Relaxed surfaces of HfNiGe (Pnma)

Miller indices refer to the conventional cell with roughly a = 6.5 Å, b = 3.8 Å, c = 7.3 Å. A slab's termination, or an adsorbate's site, needn't be the most stable one. Unless it was free, the lattice is the bulk crystal's, which may come from another functional.

A (101) slab (12 Ge, 12 Hf and 12 Ni atoms), relaxed in r2SCAN:
36
Lattice="3.8482 0 0 0 9.7455 0 0 0 28.0697" pbc="T T F"
Ge 2.886 2.194 7.426
Hf 0.962 4.198 7.81
Hf 2.886 9.209 7.902
Ge 2.886 6.074 8.371
Ni 0.962 7.413 8.365
Ni 0.962 1.722 8.839
Ni 2.886 3.656 9.533
Ge 0.962 9.231 9.826
Ni 2.886 7.852 10.234
Hf 0.962 5.856 10.57
Hf 2.886 1.126 10.771
Ge 0.962 3.12 10.871
Ge 2.886 6.625 12.354
Hf 0.962 8.62 12.485
Hf 2.886 3.917 12.609
Ni 0.962 1.899 13.056
Ge 2.886 0.538 13.455
Ni 0.962 6.078 13.656
Ni 2.886 7.99 14.414
Ge 0.962 3.784 14.615
Ni 2.886 2.423 15.014
Hf 0.962 0.406 15.461
Hf 2.886 5.448 15.585
Ge 0.962 7.443 15.716
Ge 2.886 1.203 17.199
Hf 0.962 3.196 17.299
Hf 2.886 8.212 17.499
Ni 0.962 6.216 17.836
Ge 2.886 4.837 18.244
Ni 0.962 0.666 18.536
Ni 2.886 2.6 19.231
Ni 2.886 6.655 19.705
Ge 0.962 7.994 19.698
Hf 0.962 4.859 20.168
Hf 2.886 0.124 20.259
Ge 0.962 2.128 20.643

A (210) slab (20 Ge, 20 Hf and 20 Ni atoms), relaxed in r2SCAN:
60
Lattice="7.2698 0 0 0 10.0677 0 0 0 26.3146" pbc="T T F"
Ge 4.518 0.991 7.415
Ge 6.387 6.025 7.415
Hf 5.831 3.409 7.818
Hf 5.074 8.443 7.818
Ni 6.767 0.511 8.302
Ni 4.138 5.545 8.302
Ni 3.239 2.792 8.466
Ni 0.396 7.826 8.466
Ge 0.896 2.385 8.615
Ge 2.739 7.419 8.615
Hf 2.248 0.028 8.726
Hf 1.387 5.062 8.726
Ge 4.454 3.97 10.068
Ge 6.451 9.004 10.068
Hf 5.029 1.296 10.178
Hf 5.876 6.33 10.178
Ni 6.826 3.356 10.532
Ni 4.079 8.39 10.532
Ni 0.489 0.817 10.773
Ni 3.146 5.85 10.773
Hf 2.212 2.869 11.16
Hf 1.423 7.903 11.16
Ge 2.82 0.204 11.363
Ge 0.815 5.238 11.363
Ge 6.444 1.86 12.481
Ge 4.46 6.894 12.481
Hf 5.028 4.234 12.66
Hf 5.877 9.268 12.66
Ni 4.094 1.318 13.047
Ni 6.811 6.351 13.047
Ni 0.459 3.716 13.268
Ni 3.176 8.75 13.268
Hf 1.393 0.8 13.655
Hf 2.242 5.834 13.655
Ge 2.809 3.173 13.833
Ge 0.825 8.207 13.833
Ge 6.454 4.83 14.952
Ge 4.45 9.864 14.952
Hf 5.847 2.165 15.155
Hf 5.058 7.199 15.155
Ni 4.124 4.217 15.541
Ni 6.781 9.251 15.541
Ni 3.191 1.678 15.783
Ni 0.444 6.711 15.783
Hf 1.394 3.738 16.137
Hf 2.241 8.772 16.137
Ge 0.819 1.064 16.246
Ge 2.816 6.097 16.246
Hf 5.883 5.006 17.588
Hf 5.021 10.04 17.588
Ge 4.531 2.649 17.699
Ge 6.374 7.683 17.699
Ni 6.874 2.242 17.849
Ni 4.031 7.276 17.849
Ni 3.132 4.523 18.013
Ni 0.503 9.557 18.013
Hf 2.196 1.625 18.496
Hf 1.439 6.658 18.496
Ge 0.883 4.043 18.9
Ge 2.752 9.076 18.9

A (112) slab (20 Ge, 20 Hf and 20 Ni atoms), relaxed in r2SCAN:
60
Lattice="7.5454 0 0 -3.6203 9.8325 0 0 0 26.0842" pbc="T T F"
Ge 0.468 7.091 7.458
Ge -2.56 9.762 7.495
Ni 2.467 1.785 7.809
Hf 2.469 8.825 7.903
Hf 4.542 4.024 8.05
Ni -0.34 4.99 8.222
Ni 2.728 6.182 8.278
Ge 4.747 1.331 8.472
Hf -0.229 2.174 8.543
Ge 1.854 3.995 8.497
Hf -2.198 7.201 8.48
Ni -0.392 9.217 8.643
Ni -2.946 9.51 9.93
Ge -1.653 5.04 10.114
Hf 0.563 6.726 10.222
Ge 3.159 7.631 10.165
Hf 2.562 1.777 10.265
Ni 5.395 2.724 10.541
Ni 0.506 3.924 10.573
Hf 3.28 4.918 10.837
Hf 5.316 0.007 10.915
Ge -0.85 8.941 11.025
Ge -0.014 1.677 11.232
Ni -2.312 7.067 11.27
Ge 3.921 2.804 12.443
Ni 2.653 7.205 12.418
Ge 1.126 5.367 12.507
Hf -3.024 9.327 12.742
Hf -1.434 4.453 12.753
Ni 3.488 0.519 12.999
Ni 6.02 1.71 13.085
Hf 1.366 2.734 13.342
Hf -0.223 7.608 13.331
Ge 4.762 6.694 13.578
Ge 1.966 9.257 13.642
Ni 3.234 4.856 13.667
Ni 0.654 4.994 14.814
Ge 1.977 0.551 14.852
Ge -0.807 3.12 15.059
Hf 4.192 2.221 15.169
Hf 2.607 7.143 15.248
Ni -2.164 8.137 15.511
Ni 0.493 9.337 15.543
Hf 6.946 0.452 15.819
Ge 2.728 4.43 15.919
Hf 5.325 5.335 15.862
Ge -0.004 7.021 15.971
Ni 1.288 2.551 16.154
Ni 6.279 2.844 17.441
Hf 2.192 0.054 17.541
Ge 4.761 0.897 17.613
Hf 0.54 4.86 17.604
Ge 4.034 8.066 17.587
Ni 3.16 5.879 17.806
Ni -1.318 7.071 17.862
Hf 1.346 8.038 18.034
Hf 3.419 3.237 18.182
Ni 7.041 0.444 18.275
Ge 0.902 2.299 18.59
Ge 5.419 4.97 18.626

A (013) slab (24 Ge, 24 Hf and 24 Ni atoms), relaxed in r2SCAN:
72
Lattice="6.4904 0 0 0 13.6428 0 0 0 25.9899" pbc="T T F"
Ge 4.932 1.652 7.449
Ge 4.804 8.473 7.449
Ge 1.487 4.224 7.829
Hf 3.232 6.265 7.793
Ge 1.758 11.046 7.829
Hf 0.013 13.086 7.793
Ni 5.569 3.883 8.016
Ni 4.167 10.704 8.016
Ni 0.724 1.972 8.104
Ni 2.521 8.794 8.104
Hf 0.023 6.497 8.294
Hf 3.222 13.318 8.294
Hf 3.347 2.852 9.375
Hf 6.389 9.673 9.375
Ni 5.521 0.791 9.821
Ge 4.707 5.262 9.816
Ni 4.214 7.612 9.821
Ge 5.029 12.083 9.816
Ge 1.511 0.919 10.042
Ge 1.734 7.74 10.042
Ni 2.284 5.404 10.069
Ni 0.961 12.226 10.069
Hf 0.136 3.358 10.304
Hf 3.109 10.18 10.304
Hf 6.382 6.47 11.605
Hf 3.354 13.292 11.605
Ge 4.727 2.027 11.779
Ni 4.098 4.289 11.837
Ge 5.008 8.848 11.779
Ni 5.638 11.111 11.837
Ni 2.294 2.202 12.046
Ni 0.951 9.023 12.046
Ge 1.699 4.537 12.22
Ge 1.546 11.359 12.22
Hf 0.118 0.109 12.316
Hf 3.127 6.93 12.316
Hf 6.372 3.147 13.674
Hf 3.363 9.969 13.674
Ge 4.944 5.54 13.77
Ge 4.791 12.362 13.77
Ni 4.196 1.054 13.944
Ni 5.539 7.876 13.944
Ge 1.763 1.23 14.211
Ni 0.853 5.788 14.153
Ge 1.482 8.051 14.211
Ni 2.392 12.61 14.153
Hf 3.137 3.607 14.385
Hf 0.109 10.429 14.385
Hf 3.381 6.719 15.686
Hf 6.354 13.541 15.686
Ge 4.979 2.337 15.948
Ni 5.529 4.673 15.921
Ge 4.757 9.159 15.948
Ni 4.206 11.495 15.921
Ni 0.969 2.465 16.169
Ge 1.462 4.816 16.174
Ni 2.276 9.287 16.169
Ge 1.783 11.637 16.174
Hf 3.144 0.404 16.615
Hf 0.101 7.226 16.615
Hf 3.268 3.581 17.696
Hf 6.468 10.402 17.696
Ni 5.766 1.284 17.886
Ni 3.969 8.106 17.886
Ni 2.323 6.195 17.974
Ni 0.922 13.017 17.974
Hf 6.477 3.813 18.197
Ge 4.732 5.853 18.161
Hf 3.258 10.634 18.197
Ge 5.003 12.675 18.161
Ge 1.559 1.605 18.541
Ge 1.686 8.426 18.541
